Relaxed structures: Im-3m Nb(110) on Fm-3m Li2Se(111)

8 cells of Nb(110) on 4 of Li2Se(111), with [3-31] along [1-21]; the film is strained by +2.8% and −2.7% in the plane and −0.1% along its normal. The learned potential PET-MAD placed the film on the substrate, for up to three pairs of terminations. DFT then relaxed up to 6 Å on each side of the interface, with the rest of the substrate held and the rest of the film rigid, and the same atoms of each slab alone.

The interface (Li48Nb40Se24), relaxed in r2SCAN+rVV10:
112
Lattice="0 7.292 0 -8.4201 0 0 0 0 43.2" pbc="T T F"
Li -8.418 0.001 6.667
Li -4.208 0.001 6.667
Li -6.313 3.648 6.667
Li -2.103 3.648 6.667
Se -6.314 1.215 7.34
Se -2.104 1.215 7.34
Se -8.419 4.861 7.34
Se -4.209 4.861 7.34
Li -8.416 2.435 8.237
Li -4.206 2.435 8.237
Li -6.311 6.081 8.237
Li -2.101 6.081 8.237
Li -6.316 1.214 9.929
Li -2.106 1.214 9.929
Li -4.211 4.86 9.929
Li -0.001 4.86 9.929
Se -4.213 2.43 10.8
Se -0.003 2.43 10.8
Se -6.318 6.076 10.8
Se -2.108 6.076 10.8
Li -4.21 0 11.642
Li 0 0 11.642
Li -6.315 3.646 11.642
Li -2.105 3.646 11.642
Li -4.21 2.431 13.36
Li 0 2.431 13.36
Li -6.315 6.077 13.36
Li -2.105 6.077 13.36
Se -4.21 0 14.22
Se 0 0 14.22
Se -6.315 3.646 14.22
Se -2.105 3.646 14.22
Li -6.315 1.215 15.079
Li -2.105 1.215 15.079
Li -4.21 4.861 15.079
Li 0 4.861 15.079
Li -4.21 0 16.798
Li 0 0 16.798
Li -6.315 3.646 16.798
Li -2.105 3.646 16.798
Se -6.315 1.215 17.657
Se -2.105 1.215 17.657
Se -4.21 4.861 17.657
Se 0 4.861 17.657
Li -4.21 2.431 18.517
Li 0 2.431 18.517
Li -6.315 6.077 18.517
Li -2.105 6.077 18.517
Li -6.315 1.215 20.235
Li -2.105 1.215 20.235
Li -4.21 4.861 20.235
Li 0 4.861 20.235
Se -4.206 2.442 21.113
Se -0.01 2.436 21.11
Se -6.313 6.078 21.08
Se -2.105 6.063 21.093
Li -4.206 0.013 21.936
Li -0.002 0.002 21.926
Li -6.324 3.644 21.97
Li -2.104 3.638 21.986
Li -6.312 6.056 23.642
Li -8.398 2.444 23.714
Li -4.24 2.454 23.728
Li -2.112 6.063 23.652
Se -4.177 0.017 24.501
Se -8.411 7.281 24.485
Se -6.343 3.648 24.589
Se -2.134 3.655 24.735
Li -2.046 1.141 25.139
Li -6.269 1.1 25.249
Li -0.06 4.909 25.192
Li -4.269 4.972 25.239
Nb -0.136 7.219 27.399
Nb -3.329 0.656 27.631
Nb -1.257 2.605 27.569
Nb -2.241 5.29 27.622
Nb -4.332 3.437 27.726
Nb -7.332 4.468 27.713
Nb -5.476 6.241 27.731
Nb -6.485 1.723 27.921
Nb -1.723 0.29 29.886
Nb -2.768 3.035 29.922
Nb -0.683 4.898 29.897
Nb -7.022 6.72 29.947
Nb -4.875 1.197 29.986
Nb -8.073 2.159 29.966
Nb -5.922 3.974 29.985
Nb -3.828 5.785 29.951
Nb -3.322 0.779 32.3
Nb -6.479 1.69 32.3
Nb -1.217 2.602 32.3
Nb -4.374 3.513 32.3
Nb -7.532 4.425 32.3
Nb -2.269 5.336 32.3
Nb -5.427 6.248 32.3
Nb -0.164 7.159 32.3
Nb -1.743 0.325 34.64
Nb -4.901 1.237 34.64
Nb -8.059 2.148 34.64
Nb -2.796 3.06 34.64
Nb -5.954 3.971 34.64
Nb -0.691 4.883 34.64
Nb -3.848 5.794 34.64
Nb -7.006 6.706 34.64
Nb -3.325 0.782 36.862
Nb -6.482 1.694 36.862
Nb -1.22 2.605 36.862
Nb -4.377 3.517 36.862
Nb -7.535 4.428 36.862
Nb -2.272 5.34 36.862
Nb -5.43 6.251 36.862
Nb -0.167 7.163 36.862

The strained slab of Im-3m Nb(110) alone (Nb40), relaxed in r2SCAN+rVV10:
40
Lattice="0 7.292 0 -8.4201 0 0 0 0 22.4" pbc="T T F"
Nb -3.36 0.859 6.614
Nb -6.518 1.771 6.614
Nb -1.255 2.682 6.614
Nb -4.413 3.594 6.614
Nb -7.57 4.505 6.614
Nb -2.308 5.417 6.614
Nb -5.465 6.328 6.614
Nb -0.203 7.24 6.614
Nb -1.78 0.403 8.863
Nb -4.938 1.315 8.863
Nb -8.095 2.226 8.863
Nb -2.833 3.138 8.863
Nb -5.99 4.049 8.863
Nb -0.728 4.961 8.863
Nb -3.885 5.872 8.863
Nb -7.043 6.784 8.863
Nb -3.357 0.859 11.198
Nb -6.515 1.77 11.198
Nb -1.252 2.682 11.198
Nb -4.41 3.594 11.198
Nb -7.567 4.505 11.198
Nb -2.305 5.417 11.198
Nb -5.462 6.328 11.198
Nb -0.2 7.239 11.198
Nb -1.779 0.406 13.538
Nb -4.937 1.317 13.538
Nb -8.094 2.229 13.538
Nb -2.832 3.14 13.538
Nb -5.989 4.052 13.538
Nb -0.727 4.963 13.538
Nb -3.884 5.875 13.538
Nb -7.042 6.786 13.538
Nb -3.36 0.863 15.76
Nb -6.518 1.774 15.76
Nb -1.255 2.686 15.76
Nb -4.413 3.597 15.76
Nb -7.57 4.508 15.76
Nb -2.308 5.42 15.76
Nb -5.465 6.332 15.76
Nb -0.203 7.243 15.76
